Relaxed structures from a DFT study of SiMe3(OMe) adsorbed on bare RuO2(110)

They can include metastable forms and reference structures, such as a clean host or a free molecule. Learned potentials proposed many of the starting structures, and made any amorphous part.

A slab (C4H12O73Ru36Si, net moment 7.3 μB), relaxed in vdW-DF2 with the first 36 atoms held:
126
Lattice="11.6063 0 0 -4.2956 10.7821 0 0 0 30.942" pbc="T T F"
O 0 0 5.157
O 8.956 1.797 5.157
O 6.306 3.593 5.157
O 3.655 5.391 5.157
O 1.006 7.188 5.157
O -1.644 8.985 5.157
O 2.441 0.748 6.425
Ru 4.477 0.898 6.425
Ru 10.28 0.898 6.425
O 6.514 1.049 6.425
O -0.208 2.545 6.425
Ru 1.828 2.695 6.425
Ru 7.63 2.695 6.425
O 3.865 2.846 6.425
O 8.747 4.342 6.425
Ru -0.822 4.493 6.425
Ru 4.981 4.493 6.425
O 1.214 4.642 6.425
O 6.097 6.139 6.425
Ru 2.331 6.29 6.425
Ru 8.134 6.29 6.425
O -1.436 6.44 6.425
O 3.447 7.936 6.425
Ru -0.32 8.086 6.425
Ru 5.483 8.086 6.425
O 7.519 8.237 6.425
O 0.797 9.732 6.425
Ru -2.969 9.883 6.425
Ru 2.833 9.883 6.425
O 4.869 10.034 6.425
O 0 0 7.691
O 8.956 1.797 7.691
O 6.306 3.593 7.691
O 3.655 5.391 7.691
O 1.006 7.188 7.691
O -1.644 8.985 7.691
O 4.481 0.897 8.37
O 1.824 2.694 8.367
O -0.825 4.491 8.369
O 8.133 6.286 8.368
O 5.482 8.086 8.371
O 2.833 9.883 8.378
Ru 3.155 1.795 9.609
Ru 0.5 3.593 9.621
Ru -2.148 5.39 9.623
Ru 6.806 7.188 9.612
Ru 4.143 8.996 9.639
Ru 1.524 10.77 9.64
O 2.033 0.144 9.669
O 6.926 1.647 9.681
Ru 8.956 1.797 9.711
O -0.618 1.942 9.68
O 4.271 3.447 9.666
Ru 6.305 3.591 9.697
O 8.339 3.739 9.681
O 1.621 5.243 9.668
Ru 3.653 5.391 9.695
O 5.688 5.536 9.671
O -1.029 7.041 9.669
Ru 1.005 7.186 9.698
O 3.035 7.338 9.675
O 7.928 8.836 9.665
Ru -1.644 8.983 9.696
O 0.393 9.128 9.676
O 5.273 10.637 9.68
Ru 7.309 10.78 9.697
O 4.483 0.896 10.871
O 1.829 2.693 10.877
O -0.823 4.497 10.891
O 8.131 6.289 10.884
O 5.482 8.094 10.875
O 2.836 9.889 10.949
O 8.954 1.795 11.697
O 6.286 3.597 11.682
O 3.648 5.39 11.67
O 1 7.179 11.674
O -1.643 8.976 11.672
O -4.282 10.759 11.68
Ru 4.483 0.897 12.783
Ru 1.826 2.689 12.796
Ru -0.824 4.48 12.815
Ru 8.129 6.285 12.805
Ru 5.481 8.091 12.788
O -0.2 2.542 12.916
O 8.747 4.351 12.938
O 3.481 7.945 12.936
O 4.885 10.016 12.95
O 2.467 0.772 12.961
Ru 10.31 0.872 12.976
O 6.498 1.05 12.955
Ru 7.601 2.715 12.981
O 3.843 2.814 12.969
Ru 4.959 4.504 13.041
O 1.2 4.606 12.971
O 6.108 6.17 12.97
Ru 2.333 6.291 13.02
O -1.462 6.411 12.974
Ru -0.322 8.082 13.015
O 7.5 8.207 12.983
O 0.795 9.763 12.953
Ru -2.95 9.87 13.045
Ru 2.836 9.89 12.965
O 0.05 0.002 14.13
O 6.276 3.623 14.124
O 1.005 7.185 14.125
O 3.648 5.38 14.172
O -1.645 8.982 14.174
O 8.98 1.831 14.341
O 2.882 9.836 14.919
H -1.122 4.363 15.286
H 5.767 0.517 15.437
H 0.077 3.09 15.642
H 0.963 9.602 15.685
C 1.81 10.295 15.74
Si 9.332 2.218 15.959
C -0.879 3.516 15.954
H 7.516 3.911 16.336
H 10.822 0.269 16.43
H 6.952 2.294 16.738
H 4.832 10.651 16.725
C 9.884 0.65 16.839
C 7.814 2.963 16.787
H 2.17 10.345 16.771
H -0.739 3.961 16.944
H 8.04 3.142 17.844
H 10.024 0.841 17.908
